Relaxed structures: I4mm Pb2ZrTiO6(100) [perovskite (110)] on F-43m GaP(100)

2 cells of Pb2ZrTiO6(100) on 6 of GaP(100), with [010] along [001]; the film is strained by −1.6% and −4.4% in the plane and +2.6% along its normal. The learned potential PET-MAD placed the film on the substrate, for up to three pairs of terminations. DFT then relaxed up to 6 Å on each side of the interface, with the rest of the substrate held and the rest of the film rigid, and the same atoms of each slab alone.

The interface (42 Ga, 84 O, 42 P, 28 Pb, 14 Ti and 14 Zr atoms), relaxed in r2SCAN+rVV10:
224
Lattice="3.8427 3.8427 0 -11.5282 11.5282 0 0 0 53.76" pbc="T T F"
Ga 1.922 1.923 7.438
Ga -1.921 5.766 7.438
Ga -5.764 9.608 7.438
P -1.916 3.591 7.569
P 1.925 4.096 7.568
P -5.759 7.434 7.569
P -1.918 7.939 7.568
P -9.601 11.277 7.569
P -5.761 11.782 7.568
Ga -3.838 3.842 9.015
Ga 0.003 3.841 9.016
Ga -7.681 7.685 9.015
Ga -3.84 7.684 9.016
Ga -11.523 11.527 9.015
Ga -7.683 11.527 9.016
P 0.007 1.92 10.4
P -3.836 5.762 10.4
P -0.002 5.763 10.399
P -7.679 9.605 10.4
P -3.845 9.605 10.399
P -7.687 13.448 10.399
Ga -1.92 1.922 11.747
Ga -5.763 5.765 11.747
Ga -9.605 9.607 11.747
Ga -1.917 5.763 11.755
Ga -5.759 9.606 11.755
Ga -9.602 13.449 11.755
P -1.921 3.843 13.108
P 1.921 3.843 13.108
P -5.764 7.685 13.108
P -1.921 7.685 13.108
P -9.607 11.528 13.108
P -5.764 11.528 13.108
Ga 0 0 14.467
Ga -3.843 3.843 14.467
Ga 0 3.843 14.467
Ga -7.685 7.685 14.467
Ga -3.843 7.685 14.467
Ga -7.685 11.528 14.467
P 0 1.921 15.825
P -3.843 5.764 15.825
P 0 5.764 15.825
P -7.685 9.607 15.825
P -3.843 9.607 15.825
P -7.685 13.45 15.825
Ga -1.921 1.921 17.184
Ga 1.921 1.921 17.184
Ga -5.764 5.764 17.184
Ga -1.921 5.764 17.184
Ga -9.607 9.607 17.184
Ga -5.764 9.607 17.184
P -1.921 3.843 18.543
P 1.921 3.843 18.543
P -5.764 7.685 18.543
P -1.921 7.685 18.543
P -9.607 11.528 18.543
P -5.764 11.528 18.543
Ga 0.002 0.008 19.906
Ga -0.005 3.833 19.886
Ga -7.687 7.697 19.914
Ga -3.836 7.678 19.898
Ga -0.006 7.675 19.899
Ga -7.681 11.549 19.909
P -0.017 1.934 21.245
P -0.015 5.747 21.235
P -3.846 5.757 21.262
P -7.638 9.629 21.28
P -3.827 9.595 21.268
P -7.739 13.465 21.283
Ga -1.918 5.673 22.6
Ga 1.898 5.663 22.59
Ga -5.754 5.784 22.63
Ga -9.615 9.683 22.556
Ga 1.845 2.092 22.681
Ga -5.702 9.555 22.683
P -1.878 7.637 23.907
P -5.542 11.607 23.929
P -1.932 3.739 23.952
P -9.772 11.606 23.966
P 2.088 3.934 24.1
P -5.753 7.614 24.11
Ga -7.647 11.308 24.645
Ga 0.037 3.954 25.192
Ga -3.718 7.744 25.268
Pb -3.884 3.901 25.781
Pb -7.662 7.699 26.136
O -7.612 10.353 26.185
O -0.6 5.403 26.347
O -3.962 9.248 26.293
Pb -10.436 10.546 26.468
O 0.243 2.719 26.608
O 2.861 3.496 26.985
O -3.385 6.865 26.989
O -9.082 12.241 27.547
Pb -1.603 1.767 27.567
Ti 1.649 2.342 27.821
Zr -1.912 5.765 27.837
Ti -4.433 8.528 28.027
Zr -7.251 11.125 28.047
O -5.658 9.881 28.263
O 0.164 1.577 28.977
O -5.321 7.271 29.032
O -6.332 12.592 28.987
O -2.478 4.38 29.138
O -0.768 6.508 29.221
O -3.209 8.894 29.257
O 2.045 3.256 29.418
O -8.077 10.392 29.652
Zr -6.385 6.523 30.548
Zr -0.667 0.693 30.603
Ti -3.548 3.634 30.574
O 1.626 5.84 30.625
O -4.142 11.567 30.635
Ti -5.524 13.202 30.597
Pb -0.224 4.248 30.736
O -4.843 4.891 30.847
O -10.664 10.671 30.812
Pb -3.017 7.087 30.941
Pb -5.96 9.885 30.858
Pb -8.856 12.792 30.909
O -6.488 11.995 31.868
O -0.597 6.304 31.999
O 2.285 3.369 32.141
O -2.476 4.289 32.084
O -3.479 9.133 32.141
O 0.407 1.496 32.191
O -5.357 7.26 32.191
O -8.382 9.976 32.265
Pb -2.222 2.338 33.582
Ti 1.22 2.67 33.572
O -0.144 3.88 33.576
Pb -5.128 5.262 33.571
Zr -1.669 5.547 33.569
O -3.115 6.854 33.561
Pb -7.986 8.102 33.582
Ti -4.544 8.434 33.572
O -5.908 9.645 33.576
Pb -10.892 11.026 33.571
Zr -7.433 11.311 33.569
O -8.879 12.618 33.561
O 0.413 1.488 34.946
O -5.352 7.252 34.946
O 2.289 3.366 34.999
O -3.475 9.13 34.999
O -2.519 4.329 35.056
O -0.553 6.3 35.106
O -8.283 10.093 35.056
O -6.317 12.064 35.106
Zr -0.709 0.743 36.484
Ti -3.584 3.63 36.487
Pb -0.325 4.302 36.486
O 1.688 5.893 36.476
Zr -6.473 6.507 36.484
Pb -3.183 7.141 36.497
O -1.104 8.684 36.491
Ti -9.348 9.395 36.487
Pb -6.089 10.066 36.486
O -4.076 11.657 36.476
Pb -8.947 12.905 36.497
O -6.868 14.448 36.491
O -2.515 4.326 37.914
O -0.548 6.291 37.861
O -8.279 10.091 37.914
O -6.312 12.055 37.861
O 0.407 1.496 38.022
O 2.285 3.369 37.971
O -5.357 7.26 38.022
O -3.479 9.133 37.971
Pb -2.222 2.338 39.412
Ti 1.22 2.67 39.402
O -0.144 3.88 39.406
Pb -5.128 5.262 39.401
Zr -1.669 5.547 39.4
O -3.115 6.854 39.391
Pb -7.986 8.102 39.412
Ti -4.544 8.434 39.402
O -5.908 9.645 39.406
Pb -10.892 11.026 39.401
Zr -7.433 11.311 39.4
O -8.879 12.618 39.391
O 0.413 1.488 40.776
O 2.289 3.366 40.829
O -5.352 7.252 40.776
O -3.475 9.13 40.829
O -2.519 4.329 40.886
O -0.553 6.3 40.937
O -8.283 10.093 40.886
O -6.317 12.064 40.937
Pb -3.192 6.965 42.126
Pb -8.957 12.729 42.126
Pb -0.344 4.276 42.283
O -4.848 4.956 42.303
Pb -6.108 10.04 42.283
O -10.612 10.72 42.303
Ti -3.557 3.632 42.389
Zr 3.123 4.521 42.361
O 1.68 5.875 42.368
Ti -9.321 9.396 42.389
Zr -2.641 10.285 42.361
O -4.084 11.639 42.368
O 0.61 1.784 43.506
O -0.751 6.326 43.546
O -5.154 7.548 43.506
O -6.515 12.09 43.546
O -2.581 4.329 43.829
O -8.345 10.092 43.829
O 2.545 3.642 44.145
O -3.219 9.406 44.145
Ti 1.143 2.489 45.085
Ti -4.621 8.253 45.085
O 0.029 4.063 45.234
Zr -1.487 5.666 45.233
O -5.735 9.827 45.234
Zr -7.251 11.431 45.233
Pb 1.721 5.943 45.299
Pb -4.043 11.707 45.299
Pb -5.043 5.134 45.388
O -3.04 6.981 45.356
Pb -10.807 10.898 45.388
O -8.804 12.745 45.356
O 0.189 1.498 46.231
O -5.575 7.262 46.231
O -0.257 6.692 46.322
O -6.021 12.456 46.322

The strained slab of I4mm Pb2ZrTiO6(100) [perovskite (110)] alone (84 O, 28 Pb, 14 Ti and 14 Zr atoms), relaxed in r2SCAN+rVV10:
140
Lattice="3.8427 3.8427 0 -11.5282 11.5282 0 0 0 34.56" pbc="T T F"
Pb -2.008 8.138 6.898
O -1.401 6.344 7.765
O -3.865 8.449 7.899
O 2.361 3.624 8.398
Pb -3.826 11.379 8.446
O -8.458 9.623 8.508
O -5.594 10.306 9.219
O -8.983 12.497 9.192
Pb -6.917 14.55 9.211
O -0.26 3.737 9.318
Pb -1.926 2.002 9.515
Ti 1.412 2.598 9.474
Zr -1.587 5.431 9.525
Zr -7.446 11.029 9.474
Ti -4.349 8.031 9.622
O -3.344 6.566 9.809
O -5.986 7.444 10.33
O 0.085 1.239 10.365
O -2.598 4.181 10.779
O -6.484 12.49 10.792
O -0.714 6.246 11.043
O -3.654 8.966 11.034
O 2.087 3.13 11.058
O -8.053 10.316 11.222
O 1.703 5.79 12.116
Ti -3.554 3.633 12.23
Zr -6.444 6.504 12.168
Ti -5.486 13.135 12.205
Zr -0.601 0.638 12.266
O -1.078 8.733 12.316
Pb -0.164 4.21 12.422
Pb -5.97 9.902 12.44
O -10.585 10.735 12.355
O -4.161 11.587 12.357
Pb -8.734 12.652 12.427
Pb -2.968 7.057 12.452
O -6.481 12.021 13.52
O -2.466 4.319 13.664
O -0.476 6.288 13.699
O 0.408 1.505 13.808
O 2.285 3.377 13.757
O -5.356 7.269 13.808
O -3.479 9.141 13.757
O -8.369 10.001 13.876
Pb -2.222 2.346 15.199
Ti 1.22 2.678 15.188
O -0.143 3.889 15.192
Pb -5.128 5.271 15.187
Zr -1.669 5.555 15.186
O -3.115 6.862 15.177
Pb -7.986 8.111 15.199
Ti -4.544 8.442 15.188
O -5.907 9.653 15.192
Pb -10.892 11.035 15.187
Zr -7.433 11.319 15.186
O -8.879 12.627 15.177
O 0.413 1.496 16.563
O 2.289 3.374 16.616
O -5.351 7.26 16.563
O -3.475 9.138 16.616
O -2.518 4.338 16.672
O -0.553 6.308 16.723
O -8.282 10.102 16.672
O -6.317 12.072 16.723
Zr -0.708 0.752 18.101
Ti -3.583 3.639 18.103
Pb -0.324 4.31 18.102
O 1.689 5.902 18.092
Zr -6.473 6.516 18.101
Pb -3.183 7.15 18.114
O -1.104 8.692 18.107
Ti -9.348 9.403 18.103
Pb -6.088 10.074 18.102
O -4.075 11.666 18.092
Pb -8.947 12.914 18.114
O -6.868 14.456 18.107
O -2.514 4.335 19.531
O -0.548 6.3 19.478
O -8.279 10.099 19.531
O -6.312 12.064 19.478
O 0.408 1.505 19.638
O 2.285 3.377 19.587
O -5.356 7.269 19.638
O -3.479 9.141 19.587
Pb -2.222 2.346 21.029
Ti 1.22 2.678 21.018
O -0.143 3.889 21.022
Pb -5.128 5.271 21.017
Zr -1.669 5.555 21.016
O -3.115 6.862 21.007
Pb -7.986 8.111 21.029
Ti -4.544 8.442 21.018
O -5.907 9.653 21.022
Pb -10.892 11.035 21.017
Zr -7.433 11.319 21.016
O -8.879 12.627 21.007
O 0.413 1.496 22.393
O 2.289 3.374 22.446
O -5.351 7.26 22.393
O -3.475 9.138 22.446
O -2.518 4.338 22.502
O -8.282 10.102 22.502
O -0.553 6.308 22.553
O -6.317 12.072 22.553
Pb -3.192 6.973 23.743
Pb -8.956 12.737 23.743
Pb -0.343 4.285 23.899
O -4.848 4.965 23.92
Pb -6.107 10.049 23.899
O -10.612 10.729 23.92
Ti -3.557 3.641 24.006
Zr 3.123 4.529 23.977
O 1.68 5.883 23.984
Ti -9.321 9.405 24.006
Zr -2.641 10.293 23.977
O -4.084 11.647 23.984
O 0.61 1.793 25.123
O -5.154 7.557 25.123
O -0.75 6.335 25.162
O -6.514 12.099 25.162
O -2.58 4.337 25.445
O -8.345 10.101 25.445
O 2.546 3.651 25.762
O -3.218 9.415 25.762
Ti 1.143 2.497 26.702
Ti -4.621 8.261 26.702
Zr -1.487 5.675 26.849
Zr -7.251 11.439 26.849
O 0.03 4.071 26.85
Pb 1.721 5.952 26.916
O -5.734 9.835 26.85
Pb -4.043 11.716 26.916
Pb -5.043 5.143 27.004
O -3.04 6.99 26.972
Pb -10.807 10.907 27.004
O -8.804 12.754 26.972
O 0.189 1.506 27.848
O -5.575 7.27 27.848
O -0.256 6.701 27.938
O -6.02 12.465 27.938

The interface (42 Ga, 84 O, 42 P, 28 Pb, 14 Ti and 14 Zr atoms), relaxed in r2SCAN+rVV10:
224
Lattice="3.8427 3.8427 0 -11.5282 11.5282 0 0 0 53.76" pbc="T T F"
P -1.919 3.831 6.974
P -5.761 7.674 6.974
P -9.604 11.517 6.974
Ga -3.376 3.841 8.667
Ga -0.467 3.842 8.671
Ga -7.219 7.684 8.667
Ga -4.31 7.685 8.671
Ga -11.062 11.527 8.667
Ga -8.153 11.527 8.671
P 0.002 1.92 9.949
P -3.841 5.763 9.949
P 0 5.765 9.949
P -7.683 9.605 9.949
P -3.843 9.608 9.949
P -7.686 13.45 9.949
Ga 1.923 1.947 11.329
Ga 1.922 5.737 11.327
Ga -1.92 5.79 11.329
Ga -5.763 9.632 11.329
Ga -1.92 9.58 11.327
Ga -5.763 13.422 11.327
P -1.922 3.842 12.671
P 1.921 3.842 12.698
P -5.765 7.684 12.671
P -1.922 7.685 12.698
P -9.608 11.527 12.671
P -5.765 11.527 12.698
Ga 0 0 14.038
Ga -3.843 3.843 14.038
Ga 0 3.843 14.038
Ga -7.685 7.685 14.038
Ga -3.843 7.685 14.038
Ga -7.685 11.528 14.038
P 0 1.921 15.396
P -3.843 5.764 15.396
P 0 5.764 15.396
P -7.685 9.607 15.396
P -3.843 9.607 15.396
P -7.685 13.45 15.396
Ga -1.921 1.921 16.755
Ga 1.921 1.921 16.755
Ga -5.764 5.764 16.755
Ga -1.921 5.764 16.755
Ga -9.607 9.607 16.755
Ga -5.764 9.607 16.755
P -1.921 3.843 18.113
P 1.921 3.843 18.113
P -5.764 7.685 18.113
P -1.921 7.685 18.113
P -9.607 11.528 18.113
P -5.764 11.528 18.113
Ga 0 0 19.472
Ga -3.843 3.843 19.472
Ga 0 3.843 19.472
Ga -7.685 7.685 19.472
Ga -3.843 7.685 19.472
Ga -7.685 11.528 19.472
P -3.853 5.743 20.839
P -7.66 9.61 20.787
P -3.788 9.616 20.823
P -7.7 13.455 20.83
P -0.043 1.935 20.855
P -0.032 5.747 20.872
Ga -9.563 9.641 22.136
Ga -5.735 9.674 22.112
Ga 1.881 1.937 22.208
Ga -1.971 5.709 22.237
Ga -1.898 9.572 22.241
Ga 1.886 5.722 22.261
P -5.666 7.771 23.455
P -9.56 11.524 23.498
P -5.783 11.557 23.529
P -1.962 7.612 23.613
P -2.039 3.795 23.683
P 2.008 3.83 23.687
Ga -7.618 8.055 24.596
Ga -0.024 3.514 24.793
Ga -7.698 12.059 24.91
Ga -3.87 7.639 24.993
Ga -7.472 14.776 24.993
Ga -0.142 7.609 25.116
P -7.494 9.888 25.98
P -4.597 5.776 26.072
P 0.345 1.688 26.19
O -0.131 6.338 26.472
O -3.821 8.69 26.564
O 1.725 2.281 26.932
O -8.75 9.565 26.992
Pb -5.85 8.983 27.916
Zr -2.663 9.43 28.036
Zr 2.985 3.597 28.072
O -4.308 10.905 28.192
O 1.579 5.16 28.305
Pb -3.194 6.055 28.322
Ti 0.144 6.475 28.281
Pb -8.929 11.799 28.295
O -7.217 13.534 28.318
Pb -0.435 3.099 28.418
O -1.29 7.926 28.431
Ti -5.61 12.296 28.394
O -6.807 11.032 29.218
O -2.668 3.789 29.339
O 0.204 0.88 29.479
O -5.451 6.626 29.543
O -0.712 5.62 29.679
O 2.081 2.825 29.804
O -3.58 8.6 29.809
O -8.809 9.224 29.859
Pb -1.354 7.911 30.931
Ti 1.157 1.663 31.045
Pb 1.715 4.888 31.032
Ti -4.608 7.442 31.046
O -9.055 11.825 30.968
O -0.367 3.058 31.074
Zr -1.764 4.55 31.139
O -3.227 6.153 31.149
O -6.082 8.858 31.083
Zr -7.446 10.279 31.085
Pb -3.959 10.635 31.078
Pb -6.976 13.752 31.202
O 0.039 0.657 32.315
O -5.752 6.513 32.344
O 1.864 2.61 32.58
O -2.885 3.661 32.56
O -0.915 5.627 32.611
O -3.906 8.46 32.576
O -8.649 9.425 32.56
O -6.679 11.391 32.611
Pb -0.073 2.997 34.002
Zr 3.135 3.55 33.989
O 1.469 5.075 33.996
Pb -2.913 5.855 33.991
Ti 0.259 6.439 33.991
O -1.321 7.868 33.98
Pb -5.837 8.761 34.002
Zr -2.629 9.314 33.989
O -4.295 10.839 33.996
Pb -8.677 11.619 33.991
Ti -5.505 12.203 33.991
O -7.085 13.632 33.98
O -2.888 3.665 35.419
O -0.923 5.632 35.366
O -8.652 9.429 35.419
O -6.687 11.396 35.366
O 0.046 0.823 35.526
O 1.918 2.701 35.475
O -5.718 6.587 35.526
O -3.846 8.465 35.475
Ti 1.219 1.636 36.906
O -0.361 3.065 36.896
Zr -1.668 4.51 36.904
Pb 1.891 4.894 36.906
O -3.334 6.036 36.911
Ti -4.545 7.4 36.906
Pb -1.034 7.8 36.917
O -6.125 8.829 36.896
Zr -7.432 10.274 36.904
Pb -3.873 10.659 36.906
O -9.098 11.8 36.911
Pb -6.798 13.564 36.917
O 0.037 0.828 38.281
O 1.915 2.704 38.334
O -5.727 6.592 38.281
O -3.849 8.469 38.334
O -2.885 3.661 38.39
O -0.915 5.627 38.441
O -8.649 9.425 38.39
O -6.679 11.391 38.441
Pb -0.073 2.997 39.832
Zr 3.135 3.55 39.819
O 1.469 5.075 39.826
Pb -2.913 5.855 39.821
Ti 0.259 6.439 39.821
O -1.321 7.868 39.811
Pb -5.837 8.761 39.832
Zr -2.629 9.314 39.819
O -4.295 10.839 39.826
Pb -8.677 11.619 39.821
Ti -5.505 12.203 39.821
O -7.085 13.632 39.811
O -2.888 3.665 41.249
O -0.923 5.632 41.196
O -8.652 9.429 41.249
O -6.687 11.396 41.196
O 1.918 2.701 41.306
O -3.846 8.465 41.306
O 0.046 0.823 41.356
O -5.718 6.587 41.356
Pb -1.21 7.791 42.546
Pb -6.974 13.555 42.546
Pb 1.865 4.875 42.703
O -3.219 6.136 42.723
Pb -3.899 10.64 42.703
O -8.983 11.9 42.723
Ti 1.221 1.662 42.809
O -0.379 3.056 42.788
Zr -1.733 4.499 42.78
Ti -4.543 7.426 42.809
O -6.143 8.82 42.788
Zr -7.497 10.263 42.78
O -0.627 5.829 43.926
O -6.391 11.593 43.926
O 0.072 0.626 43.966
O -5.692 6.39 43.966
O 1.917 2.638 44.249
O -3.847 8.402 44.249
O -2.612 3.922 44.565
O -8.376 9.686 44.565
Ti 0.078 6.362 45.505
Ti -5.686 12.126 45.505
Pb -0.31 3.097 45.719
Zr 3.255 3.732 45.652
O 1.652 5.249 45.654
Pb -6.075 8.861 45.719
Zr -2.509 9.496 45.652
O -4.112 11.013 45.654
Pb -3.041 5.94 45.808
O -1.194 7.943 45.776
Pb -8.805 11.704 45.808
O -6.958 13.707 45.776
O 0.438 1.12 46.742
O -0.914 5.408 46.651
O -5.326 6.884 46.742
O -6.678 11.172 46.651
